Relaxed surfaces of TiCd6O8 (Fm-3m)

Miller indices refer to the conventional cell with roughly a = 9.3 Å. A slab's termination, or an adsorbate's site, needn't be the most stable one. Unless it was free, the lattice is the bulk crystal's, which may come from another functional.

A (100) slab (18 Cd, 24 O and 3 Ti atoms), relaxed in r2SCAN with the first 15 atoms held:
45
Lattice="6.5774 0 0 0 6.5774 0 0 0 26.6586" pbc="T T F"
O 3.289 3.289 12.001
O 3.289 0 12.332
Cd 1.644 1.644 12.332
Cd 4.933 1.644 12.332
O 0 3.289 12.332
Cd 1.644 4.933 12.332
Cd 4.933 4.933 12.332
O 0 0 12.663
Ti 0 0 14.658
Cd 3.289 0 14.658
O 1.41 1.41 14.658
O 5.167 1.41 14.658
Cd 0 3.289 14.658
O 1.41 5.167 14.658
O 5.167 5.167 14.658
O 0 0 7.416
O 3.289 0 7.7
Cd 1.591 1.591 7.729
Cd 4.987 1.591 7.729
O 0 3.289 7.7
Cd 1.591 4.987 7.729
Cd 4.987 4.987 7.729
O 3.289 3.289 7.951
Cd 3.289 0 10.007
O 1.885 1.885 10.014
O 4.692 1.885 10.014
Cd 0 3.289 10.007
Ti 3.289 3.289 9.997
O 1.885 4.692 10.014
O 4.692 4.692 10.014
O 0 0 16.657
O 3.289 0 16.992
Cd 1.617 1.617 16.997
Cd 4.961 1.617 16.997
O 0 3.289 16.992
Cd 1.617 4.961 16.997
Cd 4.961 4.961 16.997
O 3.289 3.289 17.136
Ti 3.289 3.289 19.004
O 1.925 1.925 19.293
O 4.653 1.925 19.293
O 1.925 4.653 19.293
O 4.653 4.653 19.293
Cd 3.289 0 19.374
Cd 0 3.289 19.374

A (311) slab (48 Cd, 64 O and 8 Ti atoms), relaxed in r2SCAN:
120
Lattice="6.5774 0 0 0 21.8148 0 0 0 25.9185" pbc="T T F"
O 6.525 0.448 7.543
O 3.46 10.405 7.65
Cd 6.479 2.765 7.668
Cd 0.841 20.287 7.905
Cd 4.54 8.74 8.062
O 4.937 15.577 8.143
O 1.975 15.973 8.058
O 1.325 4.447 8.216
O 5.205 4.429 8.204
O 2.959 21.151 8.206
O 6.489 9.96 8.272
Cd 0.047 16.926 8.496
Cd 3.274 5.542 8.619
Cd 1.75 11.178 8.648
Cd 5.006 11.584 8.653
Ti 3.555 16.567 8.728
Cd 4.792 0.396 8.861
O 5.113 6.949 8.949
Ti 0.05 5.7 8.962
Cd 1.682 0.852 9.057
O 4.412 18.18 9.118
O 1.214 18.663 9.14
O 1.415 6.941 9.231
O 3.33 12.871 9.486
O 0.144 12.708 9.66
Cd 1.698 14.359 9.755
O 0.046 2.115 9.86
O 3.376 1.932 9.954
Cd 3.155 19.815 9.957
Cd 0.341 8.841 10.051
Cd 4.996 14.309 10.075
Cd 4.931 3.46 10.42
Cd 1.669 3.515 10.537
O 3.304 16.003 10.513
O 0.07 15.879 10.643
O 6.536 5.117 10.722
O 3.317 4.999 10.899
O 1.526 10.58 11.004
O 5.24 10.665 11.014
O 4.71 21.569 11.046
O 1.878 21.621 11.139
Cd 1.621 17.428 11.278
Cd 5.003 17.421 11.325
Ti 0.1 11.843 11.442
Cd 3.354 11.955 11.539
Cd 1.759 6.476 11.646
Cd 4.927 6.505 11.612
Cd 0.007 1.034 11.837
Ti 3.326 0.969 11.77
O 3.288 18.849 12.042
O 0.078 7.915 12.103
O 1.466 13.126 12.139
O 5.277 13.19 12.108
O 4.725 2.249 12.412
O 1.959 2.281 12.412
O 0.041 18.746 12.399
O 3.365 7.845 12.524
Cd 0.147 14.867 12.717
Cd 5.01 9.422 12.899
Cd 4.956 20.317 12.918
Cd 1.721 9.418 13.02
Cd 1.667 20.338 13
Cd 3.436 3.973 13.202
O 0.076 10.995 13.394
O 3.329 0.094 13.52
O 1.436 16.591 13.507
O 5.247 16.559 13.506
O 1.989 5.65 13.81
O 4.755 5.714 13.78
O 3.366 10.925 13.815
O 6.577 21.806 13.877
Cd 3.296 17.806 14.082
Ti 0.038 17.871 14.149
Cd 1.638 12.335 14.306
Cd 5.048 12.364 14.273
Cd 0.065 6.885 14.379
Ti 3.389 6.997 14.476
Cd 1.714 1.419 14.593
Cd 4.909 1.412 14.64
O 5.167 19.034 14.78
O 1.951 8.175 14.904
O 4.815 8.26 14.915
O 1.421 19.085 14.872
O 0.028 13.841 15.02
O 3.247 13.723 15.196
O 3.358 2.962 15.275
O 0.015 2.837 15.406
Cd 4.957 15.326 15.381
Cd 1.642 15.38 15.498
Cd 1.707 4.531 15.843
Cd 3.629 9.999 15.868
O 0.087 16.908 15.965
Cd 6.443 20.84 15.961
O 3.334 16.725 16.059
Cd 4.987 4.481 16.163
O 3.433 6.132 16.259
O 0.041 5.969 16.432
O 4.704 11.899 16.688
O 4.502 0.177 16.779
O 1.123 0.66 16.8
Cd 4.971 17.988 16.861
O 1.824 11.891 16.969
Ti 3.339 13.14 16.957
Cd 1.504 18.444 17.057
Ti 0.266 2.273 17.19
Cd 1.717 7.256 17.266
Cd 5.039 7.662 17.271
Cd 6.563 13.298 17.3
Cd 3.336 1.915 17.423
O 3.201 8.88 17.646
O 1.916 14.411 17.714
O 4.614 14.393 17.702
O 6.247 19.504 17.713
O 1.648 3.263 17.776
O 5.264 2.867 17.86
Cd 1.252 10.1 17.856
Cd 4.129 20.368 18.014
O 0.171 8.435 18.269
Cd 3.19 16.075 18.251
O 3.236 18.392 18.375

A (210) slab (30 Cd, 40 O and 5 Ti atoms), relaxed in r2SCAN with the first 30 atoms held:
75
Lattice="9.3019 0 0 -4.6509 10.3998 0 0 0 24.5043" pbc="T T F"
O 4.651 3.864 10.618
Cd 2.325 4.16 10.766
Cd 6.976 4.16 10.766
O -2.325 9.36 10.766
Cd 0 9.36 10.766
O 2.325 9.36 10.766
Cd 4.651 9.36 10.766
O 0 4.456 10.914
O 4.651 1.188 11.51
Cd 2.325 1.04 11.806
Cd 6.976 1.04 11.806
O -1.994 6.24 11.806
Ti 0 6.24 11.806
O 1.994 6.24 11.806
O 0 0.892 12.103
O 0 8.024 12.698
Cd 0 3.12 12.846
O 2.325 3.12 12.846
Cd 4.651 3.12 12.846
O 6.976 3.12 12.846
Cd -2.325 8.32 12.846
Cd 2.325 8.32 12.846
O 4.651 8.616 12.994
O 0 5.348 13.59
Ti 0 0 13.886
O 1.994 0 13.886
O 7.308 0 13.886
Cd -2.325 5.2 13.886
Cd 2.325 5.2 13.886
O 4.651 5.052 14.182
O 3.03 8.972 7.088
O -3.014 9.076 7.199
O 0.344 3.586 7.523
Cd 2.396 3.357 7.719
Ti 4.639 9.002 7.874
O 4.47 3.05 7.995
Cd 1.969 10.215 8.428
Cd 2.458 0.095 8.576
Cd -0.057 5.376 8.634
Cd 4.786 5.242 8.691
Cd -0.679 2.288 8.754
O 2.541 5.343 8.817
O 9.203 0.19 8.855
O 4.625 0.298 8.889
O -2.346 5.381 8.867
O 4.656 7.627 9.197
Ti 4.688 2.156 9.594
O 2.611 2.022 9.711
O 6.704 1.991 9.658
Cd -2.343 7.347 9.739
Cd 2.395 7.282 9.76
O 0.036 7.152 9.966
O 0.023 1.779 14.793
O 2.307 7.23 14.962
O -2.392 7.269 14.971
Cd -0.04 7.349 14.993
Cd 2.322 2.046 15.061
Cd 7.009 2.031 15.052
Cd 4.595 7.287 15.102
O 4.628 2.385 15.358
O 4.638 9.441 15.661
O 6.641 4.058 15.857
Ti 4.725 4.298 15.855
Cd -2.261 9.347 15.915
Cd 2.226 9.304 15.913
O 2.741 4.107 16.024
O -0.019 9.285 16.084
Cd 1.339 5.293 16.819
Cd 4.66 0.847 16.903
O 7.075 0.819 16.988
Cd -0.017 0.876 16.984
O 2.194 0.856 16.998
O 4.899 5.773 16.958
Cd -2.254 5.939 17.01
O -0.252 6.415 17.162

A (111) slab (12 Cd, 16 O and 2 Ti atoms), relaxed in r2SCAN with the first 11 atoms held:
30
Lattice="6.5774 0 0 -3.2887 5.6962 0 0 0 25.2496" pbc="T T F"
Cd 3.289 0 11.187
Cd -1.644 2.848 11.187
Cd 1.644 2.848 11.187
O 0 3.797 12.529
O 1.879 1.085 12.72
O 4.699 1.085 12.72
O 3.289 3.527 12.72
Cd 0 1.899 13.872
Ti 3.289 1.899 13.872
Cd -1.644 4.747 13.872
Cd 1.644 4.747 13.872
O -1.479 2.944 7.622
O 1.479 2.944 7.622
O 0 5.505 7.622
Ti 0 3.797 8.311
Cd 1.652 0.954 8.573
Cd 4.925 0.954 8.573
Cd 3.289 3.789 8.573
O 0 2.08 9.773
O -1.488 4.656 9.773
O 1.488 4.656 9.773
O 3.289 1.899 9.99
O 3.289 0.238 15.046
O 1.851 2.729 15.046
O 4.727 2.729 15.046
O 0 0 15.778
Cd 1.732 1 16.608
Cd 4.845 1 16.608
Cd 3.289 3.696 16.608
O 3.289 1.899 17.743
